Relaxed structures from a DFT study of the reaction N-AlMe2* + NH3 → N-AlMe(NH2)* + CH4 (co-reactant's ligand exchange; following N-H* + AlMe3 → N-AlMe2* + CH4; the grafted Al is bonded to one N and one NH2 of the surface) on AlN(10-10), with one NH2 on each top Al and one H on each top N

They can include metastable forms and reference structures, such as a clean host or a free molecule. Learned potentials proposed many of the starting structures, and made any amorphous part.

A slab (Al49CH40N61), relaxed in r2SCAN+rVV10 with the first 72 atoms held:
151
Lattice="10.556 0 0 -4.6852 8.7729 0 0 0 30" pbc="T T F"
H 1.182 0.505 6
H 3.919 1.971 6
H 6.657 3.428 6
H -1.161 4.895 6
H 1.577 6.352 6
H 4.315 7.818 6
H 2.739 0.37 6.476
H 5.476 1.83 6.475
H 8.215 3.294 6.476
H 0.396 4.754 6.475
H 3.135 6.218 6.476
H 5.872 7.679 6.476
N 1.778 0.233 6.77
N 4.515 1.695 6.77
N 7.253 3.156 6.771
N -0.566 4.62 6.77
N 2.173 6.081 6.771
N 4.91 7.544 6.77
H 8.093 1.277 7.665
H 0.274 2.738 7.665
H 3.012 4.201 7.665
H 5.75 5.662 7.665
H -2.068 7.125 7.665
H 0.67 8.586 7.665
Al 1.391 0.721 8.49
Al 4.128 2.183 8.49
Al 6.866 3.645 8.49
Al -0.952 5.107 8.49
Al 1.786 6.569 8.49
Al 4.524 8.031 8.49
N 8.298 0.921 8.607
N 0.48 2.384 8.607
N 3.218 3.846 8.607
N 5.956 5.308 8.607
N -1.863 6.77 8.607
N 0.875 8.232 8.607
N 3.023 0.95 9.423
N 5.761 2.412 9.423
N -2.057 3.875 9.423
N 0.681 5.337 9.423
N 3.418 6.799 9.423
N -4.4 8.261 9.423
Al 6.633 0.752 9.457
Al 9.371 2.214 9.457
Al 1.553 3.676 9.457
Al 4.29 5.138 9.457
Al 7.028 6.6 9.457
Al -0.79 8.062 9.457
Al 0.003 0.001 11.213
N 6.924 0.212 11.232
Al 2.741 1.463 11.213
N -0.894 1.674 11.232
Al 5.479 2.925 11.213
N 1.843 3.136 11.232
Al -2.339 4.387 11.213
N 4.581 4.598 11.232
Al 0.398 5.849 11.213
N -3.237 6.06 11.232
Al 3.136 7.311 11.213
N -0.499 7.522 11.232
Al 5.278 0.001 12.131
N 1.648 0.213 12.116
Al 8.016 1.463 12.131
N 4.386 1.676 12.116
Al 0.198 2.925 12.131
N 7.124 3.138 12.116
Al 2.936 4.387 12.131
N -0.694 4.6 12.116
Al 5.673 5.849 12.131
N 2.043 6.062 12.116
Al -2.145 7.311 12.131
N 4.781 7.524 12.116
Al 1.369 0.731 13.904
N 8.294 0.943 13.917
Al 4.109 2.193 13.901
N 0.476 2.407 13.921
Al 6.847 3.658 13.905
N 3.214 3.868 13.919
Al -0.967 5.121 13.91
N 5.95 5.33 13.921
Al 1.766 6.579 13.912
N -1.867 6.791 13.917
Al 4.497 8.039 13.908
N 0.873 8.253 13.92
Al 6.654 0.726 14.819
N 3.02 0.939 14.795
Al -1.174 2.197 14.816
N 5.756 2.401 14.798
Al 1.567 3.662 14.82
N -2.061 3.872 14.802
Al 4.302 5.121 14.821
N 0.677 5.335 14.821
Al -3.511 6.581 14.818
N 3.406 6.793 14.822
Al -0.773 8.032 14.819
N 6.143 8.251 14.796
Al 10.532 0.025 16.564
N 6.933 0.205 16.615
Al 2.725 1.494 16.561
N 9.644 1.674 16.605
Al 5.459 2.953 16.566
N 1.845 3.15 16.607
Al -2.344 4.419 16.577
N 4.58 4.609 16.61
Al 0.426 5.859 16.624
N -3.222 6.073 16.608
Al 3.098 7.293 16.619
N -0.489 7.509 16.61
N 1.646 0.202 17.38
N 4.397 1.647 17.41
N 7.124 3.137 17.4
N -0.683 4.565 17.437
N 4.791 7.503 17.431
Al 8.005 1.472 17.536
Al 0.214 2.884 17.529
Al 2.943 4.386 17.545
Al 5.703 5.824 17.533
Al -2.134 7.326 17.539
Al 0.598 8.761 17.485
N 2.045 6.059 17.567
H 1.446 0.584 18.314
H 4.16 2.016 18.343
H 6.895 3.503 18.336
H -0.785 4.861 18.415
H 4.654 7.785 18.403
N 0.554 2.346 19.232
N 3.342 3.759 19.226
N 6.088 5.287 19.241
N 8.058 1.222 19.341
N -1.875 7.137 19.325
N 0.895 8.25 19.271
Al 1.791 6.53 19.416
H 4.291 3.925 19.544
H 6.999 5.608 19.555
H 6.154 0.202 19.709
H 1.457 2.378 19.68
H -0.024 8.189 19.72
H -0.148 1.952 19.839
H -1.25 6.463 19.764
H 8.428 0.453 19.878
H 8.028 2.036 19.941
H 2.732 3.938 20.013
H 0.52 4.422 20.03
H 5.441 5.467 19.997
H -2.567 7.45 19.992
N 0.529 5.428 20.181
H 4.274 7.272 20.284
C 3.321 6.876 20.646
H 0.369 5.569 21.173
H 3.571 5.955 21.183
H 2.971 7.581 21.413

A slab (Al49CH40N61), relaxed in r2SCAN+rVV10 with the first 72 atoms held:
151
Lattice="10.556 0 0 -4.6852 8.7729 0 0 0 30" pbc="T T F"
H 1.182 0.505 6
H 3.919 1.971 6
H 6.657 3.428 6
H -1.161 4.895 6
H 1.577 6.352 6
H 4.315 7.818 6
H 2.739 0.37 6.476
H 5.476 1.83 6.475
H 8.215 3.294 6.476
H 0.396 4.754 6.475
H 3.135 6.218 6.476
H 5.872 7.679 6.476
N 1.778 0.233 6.77
N 4.515 1.695 6.77
N 7.253 3.156 6.771
N -0.566 4.62 6.77
N 2.173 6.081 6.771
N 4.91 7.544 6.77
H 8.093 1.277 7.665
H 0.274 2.738 7.665
H 3.012 4.201 7.665
H 5.75 5.662 7.665
H -2.068 7.125 7.665
H 0.67 8.586 7.665
Al 1.391 0.721 8.49
Al 4.128 2.183 8.49
Al 6.866 3.645 8.49
Al -0.952 5.107 8.49
Al 1.786 6.569 8.49
Al 4.524 8.031 8.49
N 8.298 0.921 8.607
N 0.48 2.384 8.607
N 3.218 3.846 8.607
N 5.956 5.308 8.607
N -1.863 6.77 8.607
N 0.875 8.232 8.607
N 3.023 0.95 9.423
N 5.761 2.412 9.423
N -2.057 3.875 9.423
N 0.681 5.337 9.423
N 3.418 6.799 9.423
N -4.4 8.261 9.423
Al 6.633 0.752 9.457
Al 9.371 2.214 9.457
Al 1.553 3.676 9.457
Al 4.29 5.138 9.457
Al 7.028 6.6 9.457
Al -0.79 8.062 9.457
Al 0.003 0.001 11.213
N 6.924 0.212 11.232
Al 2.741 1.463 11.213
N -0.894 1.674 11.232
Al 5.479 2.925 11.213
N 1.843 3.136 11.232
Al -2.339 4.387 11.213
N 4.581 4.598 11.232
Al 0.398 5.849 11.213
N -3.237 6.06 11.232
Al 3.136 7.311 11.213
N -0.499 7.522 11.232
Al 5.278 0.001 12.131
N 1.648 0.213 12.116
Al 8.016 1.463 12.131
N 4.386 1.676 12.116
Al 0.198 2.925 12.131
N 7.124 3.138 12.116
Al 2.936 4.387 12.131
N -0.694 4.6 12.116
Al 5.673 5.849 12.131
N 2.043 6.062 12.116
Al -2.145 7.311 12.131
N 4.781 7.524 12.116
Al 1.37 0.73 13.909
N 8.294 0.944 13.917
Al 4.109 2.193 13.905
N 0.476 2.404 13.92
Al 6.846 3.655 13.907
N 3.214 3.868 13.917
Al -0.97 5.12 13.907
N 5.954 5.33 13.918
Al 1.766 6.579 13.909
N -1.866 6.793 13.916
Al 4.499 8.041 13.908
N 0.872 8.253 13.92
Al 6.653 0.726 14.821
N 3.022 0.943 14.807
Al -1.171 2.191 14.819
N 5.753 2.401 14.808
Al 1.566 3.658 14.814
N -2.062 3.867 14.803
Al 4.305 5.123 14.812
N 0.672 5.33 14.81
Al -3.51 6.584 14.816
N 3.409 6.794 14.812
Al -0.773 8.037 14.819
N 6.144 8.253 14.808
Al 10.528 0.017 16.587
N 6.933 0.215 16.61
Al 2.729 1.481 16.582
N 9.651 1.675 16.609
Al 5.462 2.943 16.582
N 1.849 3.138 16.604
Al -2.345 4.419 16.573
N 4.586 4.599 16.597
Al 0.422 5.876 16.603
N -3.219 6.072 16.603
Al 3.098 7.304 16.61
N -0.499 7.517 16.606
N 1.642 0.203 17.409
N 7.128 3.142 17.418
N -0.677 4.576 17.426
N 4.782 7.494 17.437
Al 8.01 1.466 17.539
N 4.405 1.635 17.454
Al 0.215 2.889 17.531
Al 2.928 4.416 17.474
Al 5.702 5.827 17.519
N 2.034 6.065 17.502
Al -2.135 7.323 17.539
Al 0.623 8.718 17.52
H 1.481 0.595 18.349
H 4.227 1.963 18.406
H 6.9 3.47 18.365
H -0.821 4.859 18.397
H 4.598 7.686 18.431
N 0.515 2.298 19.238
N 8.078 1.154 19.329
N 3.11 4.236 19.301
N 6.014 5.311 19.254
N -1.886 7.129 19.328
N 0.98 8.119 19.259
Al 1.921 6.288 19.448
H 6.975 5.49 19.534
H -0.251 1.73 19.589
H 4.067 4.275 19.645
H 6.271 0.051 19.69
H 8.44 0.315 19.765
H 2.638 3.486 19.789
H -1.325 6.46 19.832
H 0.102 8.077 19.775
H 5.454 5.824 19.927
H 8.141 1.923 19.983
H 0.729 2.958 19.973
H -2.591 7.484 19.961
H -0.25 4.809 20.325
N 3.395 6.985 20.361
C 0.595 5.413 20.676
H 3.844 6.282 20.938
H 3.134 7.716 21.015
H 1.165 4.746 21.334
H 0.17 6.177 21.339

A slab (Al49CH40N61), relaxed in r2SCAN+rVV10 with the first 72 atoms held:
151
Lattice="10.556 0 0 -4.6852 8.7729 0 0 0 30" pbc="T T F"
H 1.182 0.505 6
H 3.92 1.971 6
H 6.657 3.428 6
H -1.161 4.895 6
H 1.577 6.352 6
H 4.315 7.818 6
H 2.739 0.37 6.476
H 5.476 1.83 6.475
H 8.215 3.294 6.476
H 0.396 4.754 6.476
H 3.135 6.218 6.476
H 5.872 7.679 6.476
N 1.778 0.233 6.77
N 4.515 1.695 6.77
N 7.253 3.156 6.77
N -0.566 4.62 6.77
N 2.173 6.081 6.771
N 4.91 7.544 6.77
H 8.093 1.277 7.665
H 0.274 2.738 7.665
H 3.012 4.201 7.665
H 5.75 5.662 7.665
H -2.068 7.125 7.665
H 0.67 8.586 7.665
Al 1.391 0.721 8.49
Al 4.128 2.183 8.49
Al 6.866 3.645 8.49
Al -0.952 5.107 8.49
Al 1.786 6.569 8.49
Al 4.524 8.031 8.49
N 8.298 0.921 8.608
N 0.48 2.384 8.607
N 3.218 3.846 8.607
N 5.956 5.308 8.607
N -1.863 6.77 8.607
N 0.875 8.232 8.607
N 3.023 0.95 9.423
N 5.761 2.412 9.423
N -2.057 3.875 9.423
N 0.681 5.337 9.423
N 3.418 6.799 9.423
N -4.4 8.261 9.423
Al 6.633 0.752 9.457
Al 9.371 2.214 9.457
Al 1.553 3.676 9.457
Al 4.29 5.138 9.457
Al 7.028 6.6 9.457
Al -0.79 8.062 9.457
Al 0.003 0.001 11.213
N 6.924 0.212 11.232
Al 2.741 1.463 11.213
N -0.894 1.674 11.232
Al 5.479 2.925 11.213
N 1.844 3.136 11.232
Al -2.339 4.387 11.213
N 4.581 4.598 11.232
Al 0.398 5.849 11.213
N -3.237 6.06 11.232
Al 3.136 7.311 11.213
N -0.499 7.522 11.232
Al 5.278 0.001 12.131
N 1.648 0.214 12.116
Al 8.016 1.463 12.131
N 4.386 1.676 12.116
Al 0.198 2.925 12.131
N 7.124 3.138 12.116
Al 2.936 4.387 12.131
N -0.694 4.6 12.116
Al 5.673 5.849 12.131
N 2.043 6.062 12.116
Al -2.145 7.311 12.131
N 4.781 7.524 12.116
Al 1.369 0.731 13.904
N 8.294 0.943 13.917
Al 4.109 2.193 13.902
N 0.476 2.407 13.921
Al 6.847 3.658 13.906
N 3.214 3.868 13.919
Al -0.966 5.122 13.91
N 5.95 5.331 13.921
Al 1.765 6.579 13.912
N -1.866 6.791 13.917
Al 4.497 8.039 13.908
N 0.873 8.253 13.921
Al 6.654 0.727 14.82
N 3.019 0.939 14.795
Al -1.174 2.197 14.817
N 5.756 2.402 14.798
Al 1.567 3.662 14.821
N -2.061 3.872 14.802
Al 4.302 5.121 14.821
N 0.676 5.335 14.822
Al -3.511 6.581 14.819
N 3.406 6.793 14.822
Al -0.773 8.033 14.819
N 6.143 8.252 14.796
Al 10.532 0.026 16.564
N 6.933 0.206 16.615
Al 2.725 1.494 16.562
N 9.644 1.674 16.605
Al 5.459 2.953 16.566
N 1.845 3.15 16.608
Al -2.344 4.42 16.578
N 4.579 4.609 16.61
Al 0.426 5.859 16.625
N -3.222 6.074 16.608
Al 3.099 7.294 16.619
N -0.489 7.509 16.61
N 1.646 0.203 17.381
N 4.397 1.648 17.41
N 7.123 3.138 17.4
N -0.684 4.566 17.438
N 4.79 7.504 17.431
Al 8.006 1.473 17.536
Al 0.213 2.884 17.53
Al 2.943 4.387 17.545
Al 5.703 5.825 17.532
Al -2.134 7.326 17.539
Al 0.598 8.762 17.485
N 2.045 6.059 17.567
H 1.444 0.586 18.314
H 4.159 2.016 18.344
H 6.895 3.505 18.336
H -0.788 4.862 18.416
H 4.654 7.783 18.404
N 0.559 2.341 19.23
N 3.343 3.759 19.226
N 6.087 5.288 19.24
N 8.057 1.227 19.342
N -1.876 7.132 19.325
N 0.899 8.252 19.271
Al 1.794 6.532 19.416
H 4.294 3.923 19.541
H 6.996 5.616 19.556
H 6.162 0.203 19.706
H 1.463 2.389 19.677
H -0.017 8.193 19.725
H -1.246 6.463 19.765
H 8.446 0.467 19.879
H -0.142 1.968 19.851
H 8.023 2.045 19.937
H 2.736 3.945 20.014
H 0.524 4.424 20.028
H 5.437 5.466 19.994
H -2.558 7.457 19.995
N 0.534 5.429 20.184
H 4.273 7.287 20.289
C 3.323 6.877 20.647
H 0.379 5.566 21.177
H 3.582 5.954 21.176
H 2.966 7.572 21.419

A slab (Al49CH40N61), relaxed in r2SCAN+rVV10 with the first 72 atoms held:
151
Lattice="10.556 0 0 -4.6852 8.7729 0 0 0 30" pbc="T T F"
H 1.182 0.505 6
H 3.92 1.971 6
H 6.657 3.428 6
H -1.161 4.895 6
H 1.577 6.352 6
H 4.315 7.818 6
H 2.739 0.37 6.476
H 5.476 1.83 6.475
H 8.215 3.294 6.476
H 0.396 4.754 6.476
H 3.135 6.218 6.476
H 5.872 7.679 6.476
N 1.778 0.233 6.77
N 4.515 1.695 6.77
N 7.253 3.156 6.77
N -0.566 4.62 6.77
N 2.173 6.081 6.771
N 4.91 7.544 6.77
H 8.093 1.277 7.665
H 0.274 2.738 7.665
H 3.012 4.201 7.665
H 5.75 5.662 7.665
H -2.068 7.125 7.665
H 0.67 8.586 7.665
Al 1.391 0.721 8.49
Al 4.128 2.183 8.49
Al 6.866 3.645 8.49
Al -0.952 5.107 8.49
Al 1.786 6.569 8.49
Al 4.524 8.031 8.49
N 8.298 0.921 8.608
N 0.48 2.384 8.607
N 3.218 3.846 8.607
N 5.956 5.308 8.607
N -1.863 6.77 8.607
N 0.875 8.232 8.607
N 3.023 0.95 9.423
N 5.761 2.412 9.423
N -2.057 3.875 9.423
N 0.681 5.337 9.423
N 3.418 6.799 9.423
N -4.4 8.261 9.423
Al 6.633 0.752 9.457
Al 9.371 2.214 9.457
Al 1.553 3.676 9.457
Al 4.29 5.138 9.457
Al 7.028 6.6 9.457
Al -0.79 8.062 9.457
Al 0.003 0.001 11.213
N 6.924 0.212 11.232
Al 2.741 1.463 11.213
N -0.894 1.674 11.232
Al 5.479 2.925 11.213
N 1.844 3.136 11.232
Al -2.339 4.387 11.213
N 4.581 4.598 11.232
Al 0.398 5.849 11.213
N -3.237 6.06 11.232
Al 3.136 7.311 11.213
N -0.499 7.522 11.232
Al 5.278 0.001 12.131
N 1.648 0.214 12.116
Al 8.016 1.463 12.131
N 4.386 1.676 12.116
Al 0.198 2.925 12.131
N 7.124 3.138 12.116
Al 2.936 4.387 12.131
N -0.694 4.6 12.116
Al 5.673 5.849 12.131
N 2.043 6.062 12.116
Al -2.145 7.311 12.131
N 4.781 7.524 12.116
Al 1.373 0.734 13.906
N 8.297 0.947 13.917
Al 4.107 2.196 13.906
N 0.477 2.405 13.922
Al 6.841 3.656 13.904
N 3.216 3.869 13.924
Al -0.972 5.118 13.904
N 5.949 5.328 13.923
Al 1.771 6.573 13.913
N -1.873 6.79 13.919
Al 4.503 8.043 13.907
N 0.874 8.252 13.918
Al 6.655 0.726 14.815
N 3.02 0.939 14.806
Al -1.17 2.195 14.815
N 5.757 2.403 14.807
Al 1.568 3.665 14.828
N 8.487 3.867 14.808
Al 4.298 5.126 14.833
N 0.66 5.326 14.791
Al 7.039 6.578 14.814
N 3.422 6.803 14.799
Al -0.772 8.035 14.808
N -4.403 8.255 14.81
Al -0.015 0.031 16.577
N 6.929 0.215 16.605
Al 2.737 1.493 16.581
N 9.648 1.675 16.61
Al 5.45 2.948 16.576
N 1.854 3.134 16.614
Al -2.346 4.409 16.575
N 4.594 4.606 16.627
Al 0.455 5.865 16.599
N -3.232 6.06 16.619
Al 3.075 7.281 16.609
N -0.5 7.513 16.598
N 1.662 0.187 17.43
N 4.412 1.633 17.431
N 7.128 3.128 17.435
N -0.681 4.569 17.406
N 2.038 6.059 17.435
N 4.78 7.52 17.424
Al 8.013 1.441 17.526
Al 0.229 2.89 17.524
Al 5.68 5.85 17.531
Al -2.126 7.307 17.479
Al 0.61 8.738 17.485
Al 2.904 4.454 17.557
H 4.173 2.04 18.347
H 1.495 0.542 18.381
H 6.926 3.405 18.396
H -0.729 4.772 18.403
H 4.647 7.801 18.395
N 3.301 3.773 19.236
H 1.267 7.312 19.193
N 8.02 1.112 19.338
N 0.434 2.486 19.279
N 5.966 5.687 19.343
N -1.865 6.968 19.343
N 0.791 8.219 19.304
H -1.545 6.018 19.518
H 4.156 4.146 19.634
H 6.204 0.074 19.673
H 1.318 2.291 19.728
H -2.824 6.939 19.713
H 8.483 0.341 19.801
H -0.287 1.975 19.768
H 6.517 4.983 19.816
H 2.578 3.915 19.934
H 8.071 1.895 19.978
H 5.205 5.919 19.97
H 3.38 1.778 20.226
Al -0.718 8.077 20.481
N 3.186 0.912 20.717
H 2.827 1.155 21.63
H 0.011 5.984 21.825
C -0.326 6.997 22.072
H -1.195 6.882 22.729
H 0.464 7.443 22.686
